Relaxed structures: Cd0.25Mg0.75Se0.75Te0.25/Hg0.25Mg0.75Se on Hg0.25Mg0.75Se(001)

Each layer is strained to the substrate's lattice, and an alloy is one quasirandom cell.

Bulk Cd0.25Mg0.75Se0.75Te0.25, strained in its (001) plane (4 Cd, 12 Mg, 12 Se and 4 Te atoms), relaxed in r2SCAN+rVV10:
32
Lattice="8.4726 0 0 0 8.4726 0 0 0 12.4828" pbc="T T T"
Mg 4.368 0.031 0.648
Mg 8.386 0.026 0.696
Mg 4.26 4.212 0.765
Mg 8.445 4.21 0.817
Te 2.165 0.008 2.278
Se 6.343 0.006 2.277
Se 2.144 4.235 2.255
Se 6.323 4.229 2.284
Mg 6.24 2.122 3.757
Mg 6.239 6.347 3.754
Mg 2.239 2.241 3.87
Mg 2.232 6.239 3.869
Te 8.442 2.114 5.397
Se 4.278 2.203 5.415
Se 4.276 6.248 5.424
Te 8.436 6.364 5.414
Cd 4.288 8.463 6.9
Mg 4.263 4.214 7.043
Mg 8.321 0.012 7.114
Cd 0.006 4.233 7.201
Te 2.108 0.041 8.646
Se 2.223 4.186 8.649
Se 6.272 4.181 8.645
Se 6.312 0.048 8.658
Mg 6.346 2.133 10.174
Cd 6.35 6.334 10.162
Mg 2.121 2.232 10.296
Cd 2.129 6.273 10.28
Se 4.276 2.159 11.704
Se 8.432 2.16 11.714
Se 4.283 6.324 11.808
Se 8.434 6.315 11.81

A superlattice of the two layers (4 Cd, 7 Hg, 37 Mg, 41 Se and 7 Te atoms), relaxed in r2SCAN:
96
Lattice="8.4726 0 0 0 8.4726 0 0 0 36.6605" pbc="T T T"
Mg 4.363 8.468 0.679
Mg 4.243 4.231 0.797
Mg 8.357 8.468 0.762
Mg 8.467 4.23 0.857
Se 2.15 4.237 2.289
Se 6.324 4.235 2.298
Te 2.163 8.463 2.295
Se 6.319 8.463 2.33
Mg 6.24 2.134 3.768
Mg 6.241 6.328 3.784
Mg 2.246 2.228 3.879
Mg 2.242 6.235 3.899
Te 8.447 2.09 5.4
Se 4.28 2.218 5.422
Se 4.279 6.257 5.446
Te 8.443 6.354 5.434
Cd 4.285 0.008 6.914
Mg 4.254 4.227 7.047
Mg 8.324 8.472 7.137
Cd 0.009 4.208 7.205
Se 6.266 4.177 8.645
Te 2.107 0.059 8.665
Se 6.314 0.059 8.671
Se 2.224 4.184 8.66
Mg 6.343 2.144 10.187
Cd 6.347 6.333 10.16
Mg 2.124 2.247 10.323
Cd 2.125 6.277 10.284
Se 4.276 2.16 11.714
Se 8.427 2.171 11.724
Se 4.279 6.325 11.813
Se 8.428 6.311 11.818
Mg 4.332 0.03 13.135
Mg 8.362 0.027 13.168
Mg 4.255 4.215 13.247
Mg 8.445 4.215 13.315
Se 6.324 0.015 14.739
Se 2.154 4.228 14.73
Te 2.134 0.013 14.757
Se 6.31 4.226 14.765
Mg 6.219 2.114 16.229
Mg 6.218 6.363 16.203
Mg 2.252 2.241 16.348
Mg 2.25 6.236 16.327
Te 8.434 2.236 17.847
Te 8.431 6.243 17.832
Se 4.274 2.134 17.906
Se 4.274 6.341 17.889
Mg 4.3 4.241 19.405
Mg 4.256 8.471 19.366
Hg 8.416 -0.001 19.483
Mg 8.43 4.244 19.697
Se 2.201 -0.001 20.92
Se 2.195 4.239 20.903
Se 6.22 0.006 21.038
Se 6.285 4.235 21.057
Hg 2.162 2.115 22.534
Mg 6.331 2.108 22.503
Hg 2.167 6.36 22.539
Mg 6.333 6.368 22.485
Se 8.407 2.117 24.026
Se 8.4 6.359 24.009
Se 4.326 2.117 24.099
Se 4.338 6.359 24.084
Mg 4.263 4.242 25.51
Mg 8.453 4.243 25.471
Mg 4.264 8.469 25.524
Mg 8.458 8.469 25.478
Se 2.117 4.326 26.897
Se 2.115 8.399 26.915
Se 6.364 4.237 26.98
Se 6.372 8.466 26.994
Hg 2.148 2.131 28.433
Mg 6.348 2.118 28.422
Mg 6.344 6.347 28.444
Mg 2.134 6.357 28.468
Se 8.409 2.186 29.933
Se 8.467 6.273 29.877
Se 4.246 6.354 29.939
Se 4.324 2.115 29.998
Mg 8.463 4.249 31.442
Mg 4.267 4.25 31.424
Mg 4.261 8.454 31.421
Hg 8.412 8.452 31.423
Se 2.128 4.237 32.841
Se 6.366 4.24 32.911
Se 2.163 8.464 32.897
Se 6.268 8.459 33.025
Mg 6.373 2.154 34.4
Mg 6.376 6.307 34.416
Hg 2.113 2.126 34.488
Hg 2.116 6.338 34.501
Se 8.38 2.142 36.004
Se 4.344 2.152 35.964
Se 4.345 6.311 35.971
Se 8.384 6.32 36.012
